Relaxed point defects in Bi2Se2S (Pnma)

Each is one defect in a periodic cell, named by the atoms that it adds and removes. Nearby atoms may have rearranged, and its site needn't be the most stable one. Unless it was free, the lattice is the bulk crystal's, which may come from another functional.

Mg in place of one Bi atom (Bi23MgS12Se24, charge +1), relaxed in r2SCAN+rVV10:
60
Lattice="0 0 11.3778 11.6411 0 0 0 12.2486 0" pbc="T T T"
Bi 7.748 3.136 0.331
Bi 7.692 7.252 0.38
Bi 7.685 11.31 0.363
S 1.361 10.99 0.629
S 1.385 7 0.663
Se 5.279 3.148 1.473
Se 5.211 7.206 1.517
Se 5.206 11.311 1.54
Mg 11.508 0.513 1.645
S 1.596 2.228 1.587
Bi 0.09 9.049 1.806
Se 8.478 1.106 2.216
Bi 0.22 4.987 2.199
Se 8.444 5.157 2.233
Se 8.395 9.25 2.248
Se 2.691 1.382 3.358
Se 2.535 9.133 3.378
Se 2.625 5.09 3.517
Bi 6.043 1.115 3.719
Bi 6.051 5.185 3.754
Bi 5.978 9.274 3.778
Se 10.994 11.374 3.916
Se 11.059 6.997 4.155
Se 11.022 3.061 4.302
S 7.211 3.154 5.126
S 7.216 7.245 5.057
Bi 1.753 11.203 5.128
S 7.189 11.323 5.052
Bi 1.932 7.194 5.297
Bi 1.853 3.119 5.485
Bi 9.732 5.057 6.045
Bi 9.712 0.949 6.066
S 4.333 1.038 6.182
Bi 9.682 9.169 6.169
S 4.424 5.162 6.302
S 4.419 9.212 6.278
Se 0.646 9.28 7.023
Se 0.575 0.962 7.179
Se 0.559 5.114 7.281
Bi 5.539 3.084 7.511
Bi 5.696 7.205 7.547
Bi 5.593 11.281 7.52
Se 9.042 3.003 7.951
Se 9.117 7.174 7.97
Se 9.071 11.192 7.976
Se 3.222 7.232 9.076
Se 3.189 11.307 9.091
Se 3.108 3.121 9.183
Bi 11.429 3.025 9.29
Bi 11.554 7.052 9.621
Bi 11.57 11.171 9.563
Se 6.43 1.074 9.809
Se 6.45 5.147 9.766
Se 6.406 9.262 9.83
S 10.373 0.94 10.822
S 10.367 5.011 10.792
S 10.226 9.14 10.755
Bi 3.987 5.228 10.929
Bi 3.889 9.278 10.943
Bi 3.951 1.084 10.983

Mg in place of one Bi atom (Bi47MgS24Se48, charge -1), relaxed in r2SCAN+rVV10:
120
Lattice="-11.6411 0 11.3778 11.6411 0 11.3778 0 12.2486 11.3778" pbc="T T T"
Mg 0.456 0.85 1.672
Se -0.593 2.902 4.1
Bi 1.89 2.904 5.209
Bi -1.856 0.901 6.069
S 4.456 0.947 6.324
Se 0.629 0.904 7.19
Se 0.628 4.976 7.199
Se -2.556 2.936 7.939
Se 3.251 2.986 9.105
Bi -0.132 2.935 9.484
Bi -0.15 7.007 9.479
Se -5.182 0.949 9.859
Se 6.441 0.952 9.87
Se -5.213 5.023 9.868
S -1.373 0.906 10.757
S -1.376 4.967 10.755
S -1.385 9.049 10.77
Bi 3.94 0.948 10.972
S 10.418 0.871 11.021
Bi -7.676 0.967 10.963
Bi 3.935 5.038 10.961
Bi -3.922 2.995 11.799
Bi 7.708 3.005 11.819
Bi -3.938 7.077 11.794
S 1.386 2.944 12.005
S 1.389 7.006 11.994
S 1.43 11.013 11.989
Se -6.424 2.993 12.904
Se 5.203 2.997 12.902
Se -6.43 7.068 12.908
Se 5.206 7.072 12.902
Bi 0.144 0.91 13.283
Bi 0.161 4.991 13.269
Bi 0.161 9.083 13.252
Se -3.24 0.942 13.661
Se 8.389 0.97 13.684
Se -3.226 5.027 13.661
Se 8.399 5.044 13.67
Se -3.241 9.113 13.662
Se -9.06 0.908 14.725
Se 2.576 0.91 14.808
Se -9.049 5.001 14.788
Se 2.579 4.985 14.814
Se 2.592 9.034 14.791
Bi -5.699 0.951 15.189
Bi 5.969 0.956 15.166
Bi -5.659 5.038 15.193
Bi 5.963 5.04 15.19
Bi -5.67 9.116 15.182
Bi 5.972 9.113 15.19
Se -0.586 11.202 15.413
Se -0.611 2.944 15.57
Se -0.613 7.003 15.581
S 7.203 3.001 16.443
S -4.44 11.163 16.438
S -4.437 2.99 16.45
S -4.432 7.081 16.452
S 7.205 7.078 16.451
Bi 1.88 11.142 16.558
Bi 1.878 2.935 16.681
Bi -9.756 7.026 16.672
Bi 1.879 7.026 16.687
Bi 9.802 4.938 17.417
Bi -1.849 9.101 17.433
Bi -1.882 0.904 17.538
Bi -1.869 4.973 17.53
S 4.45 0.949 17.706
S -7.187 5.027 17.694
S 4.448 5.032 17.701
S -7.191 9.117 17.695
S 4.449 9.111 17.702
Se 0.62 0.901 18.622
Se 0.623 4.969 18.638
Se 0.623 9.092 18.576
Bi -5.941 2.985 18.954
Bi 5.688 2.988 18.952
Bi -5.962 7.068 18.96
Bi 5.684 7.068 18.971
Bi 5.69 11.149 18.96
Bi -5.953 11.151 18.955
Se 9.074 6.994 19.324
Se -2.568 7.075 19.324
Se -2.564 11.124 19.322
Se -2.582 2.921 19.402
Se 9.061 11.127 19.398
Se 3.255 2.995 20.479
Se -8.4 7.076 20.476
Se 3.239 7.067 20.482
Se -8.382 11.169 20.478
Se 3.243 11.153 20.486
Bi -0.147 7.038 20.867
Bi -0.143 11.117 20.86
Bi -0.113 2.925 21
Se -5.204 5.034 21.237
Se -5.204 9.114 21.237
Se 6.441 9.115 21.249
S -1.386 4.996 22.143
S -1.374 9.083 22.137
Bi 3.94 9.109 22.347
Bi 3.921 5.023 22.358
Bi -7.717 9.136 22.35
Bi -3.942 7.085 23.168
Bi -3.926 11.151 23.172
Bi 7.719 11.197 23.2
S 1.399 2.99 23.389
S 1.383 7.036 23.375
S 1.38 11.122 23.38
Se 5.211 11.149 24.284
Se -6.428 11.157 24.275
Bi 0.168 4.965 24.639
Bi 0.162 9.075 24.654
Se -3.23 9.106 25.041
Se 2.585 9.074 26.185
Se -0.608 7.049 26.944
Se -0.612 11.116 26.933
S -4.442 11.158 27.827
Bi 1.873 11.117 28.049
Bi -1.874 9.071 28.903
Se 0.624 9.081 29.998
Bi -0.117 11.105 32.345

Mg in place of one Bi atom (Bi23MgS12Se24, charge +1), relaxed in HSE06:
60
Lattice="0 0 11.3778 11.6411 0 0 0 12.2486 0" pbc="T T T"
Bi 7.71 3.132 0.337
Bi 7.66 7.253 0.381
Bi 7.649 11.307 0.365
S 1.349 10.974 0.619
S 1.362 7.002 0.667
Se 5.275 3.143 1.477
Se 5.215 7.207 1.513
Se 5.213 11.308 1.538
Mg 11.532 0.506 1.633
S 1.591 2.246 1.612
Bi 0.111 9.049 1.792
Se 8.451 1.098 2.19
Bi 0.238 5.017 2.224
Se 8.429 5.161 2.205
Se 8.377 9.248 2.223
Se 2.679 1.395 3.359
Se 2.508 9.121 3.386
Se 2.618 5.092 3.533
Bi 6.084 1.117 3.729
Bi 6.099 5.188 3.756
Bi 6.025 9.275 3.778
Se 10.979 11.391 3.905
Se 11.061 6.983 4.159
Se 11.026 3.069 4.31
S 7.199 3.156 5.121
S 7.203 7.244 5.065
Bi 1.715 11.191 5.102
S 7.175 11.325 5.055
Bi 1.902 7.191 5.283
Bi 1.836 3.107 5.457
Bi 9.748 0.948 6.076
Bi 9.774 5.048 6.06
S 4.346 1.039 6.204
Bi 9.701 9.184 6.182
S 4.426 5.155 6.306
S 4.423 9.209 6.282
Se 0.649 9.296 6.989
Se 0.583 0.964 7.164
Se 0.563 5.11 7.282
Bi 5.502 3.085 7.521
Bi 5.546 11.278 7.524
Bi 5.636 7.195 7.554
Se 9.054 2.992 7.932
Se 9.152 7.187 7.951
Se 9.098 11.194 7.965
Se 3.241 7.229 9.109
Se 3.212 11.3 9.125
Se 3.144 3.121 9.192
Bi 11.405 3.029 9.276
Bi 11.52 7.051 9.618
Bi 11.545 11.172 9.58
Se 6.428 1.073 9.822
Se 6.45 5.149 9.782
Se 6.408 9.259 9.836
S 10.233 9.142 10.749
S 10.375 0.936 10.816
S 10.371 5.013 10.771
Bi 4.022 5.225 10.934
Bi 3.934 9.273 10.945
Bi 3.981 1.089 10.984

Mg in place of one Bi atom (Bi23MgS12Se24, charge -1), relaxed in HSE06:
60
Lattice="0 0 11.3778 11.6411 0 0 0 12.2486 0" pbc="T T T"
Bi 7.658 3.16 0.445
Bi 7.614 7.246 0.407
Bi 7.673 11.326 0.435
S 1.393 3.034 0.621
S 1.352 7.021 0.607
S 1.413 11.006 0.597
Se 5.183 3.157 1.517
Se 5.172 7.225 1.53
Se 5.195 11.31 1.51
Mg 0.488 0.87 1.656
Bi 0.184 4.991 1.875
Bi 0.17 9.109 1.867
Se 8.329 1.102 2.277
Se 8.377 5.189 2.264
Se 8.367 9.258 2.259
Se 2.54 0.966 3.372
Se 2.522 9.078 3.431
Se 2.523 5.04 3.455
Bi 5.944 1.114 3.779
Bi 6.011 5.214 3.812
Bi 5.997 9.278 3.808
Se 11.036 11.267 4.01
Se 11.016 2.95 4.142
Se 10.999 7.068 4.227
S 7.165 3.167 5.055
S 7.177 7.269 5.075
S 7.157 11.345 5.056
Bi 1.829 2.915 5.228
Bi 1.814 11.186 5.163
Bi 1.82 7.045 5.306
Bi 9.797 0.939 6.133
Bi 9.834 4.948 6.088
Bi 9.803 9.12 6.113
S 4.457 1.075 6.345
S 4.457 5.159 6.32
S 4.442 9.246 6.318
Se 0.621 0.939 7.209
Se 0.625 5.006 7.238
Se 0.613 9.152 7.209
Bi 5.658 3.113 7.562
Bi 5.602 7.2 7.605
Bi 5.643 11.271 7.562
Se 9.085 7.087 7.904
Se 9.099 2.954 7.974
Se 9.099 11.186 7.981
Se 3.265 3.135 9.106
Se 3.22 7.225 9.12
Se 3.26 11.309 9.117
Bi 11.433 7.091 9.466
Bi 11.498 2.99 9.623
Bi 11.492 11.162 9.57
Se 6.448 1.098 9.859
Se 6.401 5.185 9.868
Se 6.411 9.256 9.871
S 10.231 5.043 10.738
S 10.234 9.13 10.744
Bi 3.983 1.114 10.948
S 10.427 0.929 11.002
Bi 3.917 5.176 10.958
Bi 3.925 9.297 10.97
